Relaxed structures: amorphous Al0.5P0.5O1.45N0.36 on GaN

The learned potential PET-MAD made the insulator by melting and quenching. DFT then relaxed each cell, the stacks only partly.

A periodic stack with two interfaces, and hydrogen caps where the channel is cut (Al22Ga120H18N138O70P22), relaxed in r2SCAN:
390
Lattice="9.5674 5.5237 0 -9.5674 5.5237 0 0 0 48.7375" pbc="T T T"
Ga -3.216 5.529 0.048
Ga -4.801 2.799 0.124
Ga -1.634 2.79 0.097
Ga -6.379 5.541 0.1
Ga 9.524 5.546 0.119
Ga -1.609 8.232 0.055
N 1.636 4.591 0.494
N 3.203 1.869 0.605
N -1.583 4.65 0.646
N 4.79 4.655 0.579
N 0.021 7.341 0.638
N -1.61 10.088 0.629
N -3.22 1.871 0.659
N -0.02 1.874 0.676
N -7.986 4.636 0.666
N -4.797 4.613 0.725
N -3.201 7.357 0.7
N 3.17 7.414 0.654
Ga 1.608 4.601 2.522
Ga 4.784 4.615 2.536
Ga 0.004 1.851 2.609
Ga 3.193 1.856 2.573
Ga -4.783 4.604 2.644
Ga -1.591 4.617 2.6
Ga 7.961 4.595 2.586
Ga -3.195 7.367 2.609
Ga 0.004 7.36 2.59
Ga 3.182 7.365 2.59
Ga 6.372 7.362 2.606
Ga 1.595 10.124 2.609
N 0 0 3.237
N -4.784 2.762 3.237
N -1.595 2.762 3.237
N 1.595 2.762 3.237
N 4.784 2.762 3.237
N -6.378 5.524 3.237
N -3.189 5.524 3.237
N 0 5.524 3.237
N 3.189 5.524 3.237
N 6.378 5.524 3.237
N -1.595 8.286 3.237
N 1.595 8.286 3.237
Ga 0 0 5.194
Ga -4.784 2.762 5.194
Ga -1.595 2.762 5.194
Ga 1.595 2.762 5.194
Ga 4.784 2.762 5.194
Ga -6.378 5.524 5.194
Ga -3.189 5.524 5.194
Ga 0 5.524 5.194
Ga 3.189 5.524 5.194
Ga 6.378 5.524 5.194
Ga -1.595 8.286 5.194
Ga 1.595 8.286 5.194
N -3.189 1.841 5.835
N 0 1.841 5.835
N 3.189 1.841 5.835
N -7.973 4.603 5.835
N -4.784 4.603 5.835
N -1.595 4.603 5.835
N 1.595 4.603 5.835
N 4.784 4.603 5.835
N 7.973 4.603 5.835
N -3.189 7.365 5.835
N 0 7.365 5.835
N 3.189 7.365 5.835
Ga -3.189 1.841 7.792
Ga 0 1.841 7.792
Ga 3.189 1.841 7.792
Ga -7.973 4.603 7.792
Ga -4.784 4.603 7.792
Ga -1.595 4.603 7.792
Ga 1.595 4.603 7.792
Ga 4.784 4.603 7.792
Ga 7.973 4.603 7.792
Ga -3.189 7.365 7.792
Ga 0 7.365 7.792
Ga 3.189 7.365 7.792
N 0 0 8.432
N -4.784 2.762 8.432
N -1.595 2.762 8.432
N 1.595 2.762 8.432
N 4.784 2.762 8.432
N -6.378 5.524 8.432
N -3.189 5.524 8.432
N 0 5.524 8.432
N 3.189 5.524 8.432
N 6.378 5.524 8.432
N -1.595 8.286 8.432
N 1.595 8.286 8.432
Ga 0 0 10.389
Ga -4.784 2.762 10.389
Ga -1.595 2.762 10.389
Ga 1.595 2.762 10.389
Ga 4.784 2.762 10.389
Ga -6.378 5.524 10.389
Ga -3.189 5.524 10.389
Ga 0 5.524 10.389
Ga 3.189 5.524 10.389
Ga 6.378 5.524 10.389
Ga -1.595 8.286 10.389
Ga 1.595 8.286 10.389
N -3.189 1.841 11.029
N 0 1.841 11.029
N 3.189 1.841 11.029
N -7.973 4.603 11.029
N -4.784 4.603 11.029
N -1.595 4.603 11.029
N 1.595 4.603 11.029
N 4.784 4.603 11.029
N 7.973 4.603 11.029
N -3.189 7.365 11.029
N 0 7.365 11.029
N 3.189 7.365 11.029
H -3.189 1.841 12.049
H 0 1.841 12.049
H 3.189 1.841 12.049
H -7.973 4.603 12.049
H -1.595 4.603 12.049
H 4.784 4.603 12.049
H -3.189 7.365 12.049
H 0 7.365 12.049
H 3.189 7.365 12.049
H -3.189 1.841 16.009
H 0 1.841 16.009
H 3.189 1.841 16.009
H -7.973 4.603 16.009
H -1.595 4.603 16.009
H 4.784 4.603 16.009
H -3.189 7.365 16.009
H 0 7.365 16.009
H 3.189 7.365 16.009
N -3.189 1.841 17.029
N 0 1.841 17.029
N 3.189 1.841 17.029
N -7.973 4.603 17.029
N -4.784 4.603 17.029
N -1.595 4.603 17.029
N 1.595 4.603 17.029
N 4.784 4.603 17.029
N 7.973 4.603 17.029
N -3.189 7.365 17.029
N 0 7.365 17.029
N 3.189 7.365 17.029
Ga 0 0 17.669
Ga -4.784 2.762 17.669
Ga -1.595 2.762 17.669
Ga 1.595 2.762 17.669
Ga 4.784 2.762 17.669
Ga -6.378 5.524 17.669
Ga -3.189 5.524 17.669
Ga 0 5.524 17.669
Ga 3.189 5.524 17.669
Ga 6.378 5.524 17.669
Ga -1.595 8.286 17.669
Ga 1.595 8.286 17.669
N 0 0 19.626
N -4.784 2.762 19.626
N -1.595 2.762 19.626
N 1.595 2.762 19.626
N 4.784 2.762 19.626
N -6.378 5.524 19.626
N -3.189 5.524 19.626
N 0 5.524 19.626
N 3.189 5.524 19.626
N 6.378 5.524 19.626
N -1.595 8.286 19.626
N 1.595 8.286 19.626
Ga -3.189 1.841 20.266
Ga 0 1.841 20.266
Ga 3.189 1.841 20.266
Ga -7.973 4.603 20.266
Ga -4.784 4.603 20.266
Ga -1.595 4.603 20.266
Ga 1.595 4.603 20.266
Ga 4.784 4.603 20.266
Ga 7.973 4.603 20.266
Ga -3.189 7.365 20.266
Ga 0 7.365 20.266
Ga 3.189 7.365 20.266
N -3.189 1.841 22.223
N 0 1.841 22.223
N 3.189 1.841 22.223
N -7.973 4.603 22.223
N -4.784 4.603 22.223
N -1.595 4.603 22.223
N 1.595 4.603 22.223
N 4.784 4.603 22.223
N 7.973 4.603 22.223
N -3.189 7.365 22.223
N 0 7.365 22.223
N 3.189 7.365 22.223
Ga 0 0 22.863
Ga -4.784 2.762 22.863
Ga -1.595 2.762 22.863
Ga 1.595 2.762 22.863
Ga 4.784 2.762 22.863
Ga -6.378 5.524 22.863
Ga -3.189 5.524 22.863
Ga 0 5.524 22.863
Ga 3.189 5.524 22.863
Ga 6.378 5.524 22.863
Ga -1.595 8.286 22.863
Ga 1.595 8.286 22.863
N 0 0 24.82
N -4.784 2.762 24.82
N -1.595 2.762 24.82
N 1.595 2.762 24.82
N 4.784 2.762 24.82
N -6.378 5.524 24.82
N -3.189 5.524 24.82
N 0 5.524 24.82
N 3.189 5.524 24.82
N 6.378 5.524 24.82
N -1.595 8.286 24.82
N 1.595 8.286 24.82
Ga -4.788 4.622 25.446
Ga -1.591 4.604 25.447
Ga 4.784 4.602 25.435
Ga 7.972 4.613 25.433
Ga -3.188 7.362 25.422
Ga 3.171 7.367 25.431
Ga 0.014 1.849 25.522
Ga 3.18 1.846 25.464
Ga -7.972 4.603 25.468
Ga 1.589 4.602 25.517
Ga 0.005 7.348 25.453
Ga 6.395 7.351 25.461
N 4.777 4.59 27.341
N 3.177 1.853 27.397
N -4.792 4.62 27.439
N -1.604 4.585 27.359
N 7.979 4.621 27.353
N -3.17 7.346 27.36
N 0.002 7.312 27.405
N 3.158 7.417 27.405
N 1.587 10.122 27.41
N 1.589 4.632 27.525
N 6.385 7.333 27.475
N 0.04 1.871 27.584
Ga -4.783 2.768 27.814
Ga -4.767 8.276 27.938
Ga -1.591 8.284 27.893
Ga -3.174 5.527 28.024
Ga -1.606 2.789 28.111
Ga 6.382 5.441 28.098
Ga -6.414 5.534 28.105
Ga -0.065 5.494 28.128
Ga 3.242 5.563 28.056
Ga 1.548 8.295 28.059
Ga -0.001 11.034 28.056
Ga 1.69 2.808 28.218
O -1.485 8.461 29.749
O -4.614 7.936 29.756
O -1.798 3.129 29.923
N 6.149 5.095 29.909
O -2.974 5.376 29.852
O -6.5 5.741 29.874
N 3.466 5.843 29.87
O 1.049 8.388 29.882
O -0.138 10.613 29.875
O -0.452 5.241 29.98
O 2.309 3.022 30.104
P -0.205 9.15 30.318
P -1.791 4.583 30.482
Al -6.052 7.211 30.59
P 4.895 5.772 30.669
Al 5.879 3.467 30.82
Al 2.733 4.537 30.967
N 5.286 7.014 31.535
O 4.492 4.47 31.605
O -0.35 9.072 31.851
O -1.971 4.581 31.984
O -2.722 8.298 32.074
O 1.867 5.323 32.215
O -5.403 7.525 32.187
P -1.632 9.019 32.855
O 3.204 7.385 33.023
P 4.812 7.384 32.989
O 7.532 4.933 33.065
O -4.273 3.249 33.294
O -6.697 6.019 33.393
P 2.095 6.286 33.386
Al -3.017 4.47 33.479
O -4.073 5.87 33.466
P -5.303 6.757 33.541
O 0.821 7.004 33.646
O 1.24 9.754 33.899
O -1.434 1.855 34.056
O -1.218 8.27 34.059
O 0.368 3.629 34.242
N 5.251 6.324 34.178
Al 7.142 6.007 34.414
P -7.474 5.266 34.625
N 2.723 5.426 34.616
O -5.232 7.657 34.744
Al 0.463 8.427 34.845
P -0.871 2.999 34.933
O -2.007 4.073 34.856
O 1.248 0.786 35.317
P 4.167 5.798 35.319
N -6.23 4.649 35.371
Al 1.432 4.283 35.491
O 1.79 7.782 35.818
O 4.663 4.556 35.997
O 7.391 5.42 35.976
O -0.223 9.411 36.126
O -0.439 2.535 36.325
O 2.281 3.031 36.314
O 4.028 6.971 36.349
Al 4.05 2.914 36.402
O 0.392 5.237 36.484
P -6.077 4.77 36.929
P -1.4 9.984 36.917
Al 1.212 1.658 37.027
P 2.626 7.546 37.064
O -4.603 4.972 37.298
O -2.391 8.863 37.284
N -7.111 5.801 37.653
P 0.567 5.993 37.814
O -0.458 7.102 37.822
N 3.042 8.897 37.794
N 2.084 6.434 38.011
O -5.196 7.887 37.961
N 8.753 5.274 38.158
Al -1.961 7.698 38.573
O 1.522 2.233 38.831
O 0.226 4.971 38.941
Al -4.101 5.228 39.001
Al -6.328 7.068 38.976
Al -7.226 4.538 39.119
O -2.973 6.471 39.087
P -0.699 10.157 39.642
O -1.115 2.541 39.697
O -3.344 3.776 39.712
O -1.385 8.81 39.794
N -5.745 5.385 39.895
O 0.835 10.001 39.959
Al 1.449 2.716 40.539
P -2.047 3.616 40.469
P 0.172 5.364 40.556
N 8.152 5.576 40.735
O 0.499 6.766 40.809
O 3.052 2.101 40.911
P -1.075 1.522 41.002
N -1.313 4.893 40.953
O 1.216 4.348 41.077
Al -5.853 6.13 41.527
O 0.328 1.777 41.572
N -2.241 2.475 41.712
O -4.367 6.268 42.544
O -6.685 5.012 42.773
O -4.927 3.229 42.853
Al -3.17 2.942 43.192
P -5.864 4.101 43.646
O -2.67 4.669 43.565
P -3.654 5.799 43.785
O -3.241 2.098 44.643
O -3.092 6.953 44.582
O 2.817 8.775 44.636
N -4.929 5.023 44.724
O -0.035 8.244 44.745
O -8.208 5.658 45.059
O -0.516 1.836 45.203
Al 1.117 9.387 45.301
Al -2.271 1.665 45.931
P 0.649 1.118 46.013
Al -0.041 7.233 46.147
Al 3.165 7.7 46.238
Al -0.15 3.604 46.272
Al -3.197 7.296 46.304
P -4.89 4.86 46.393
O 0.031 5.379 46.649
N 1.257 2.46 46.732
O -5.011 3.284 46.807
O 3.506 6.15 46.85
N 1.484 8.234 46.821
N -3.575 5.537 46.912
O 6.835 5.917 46.944
O -4.367 8.359 46.928
O 0.06 0.09 47.013
O -1.676 3.064 46.989
O -6.218 5.414 46.956
O -1.577 7.627 46.996
Ga 1.609 2.701 48.624
Ga 6.389 5.543 48.616
Ga 3.245 5.603 48.569
Ga 4.817 2.805 48.673
Ga 0.017 5.517 48.7
Ga 1.572 8.332 48.708
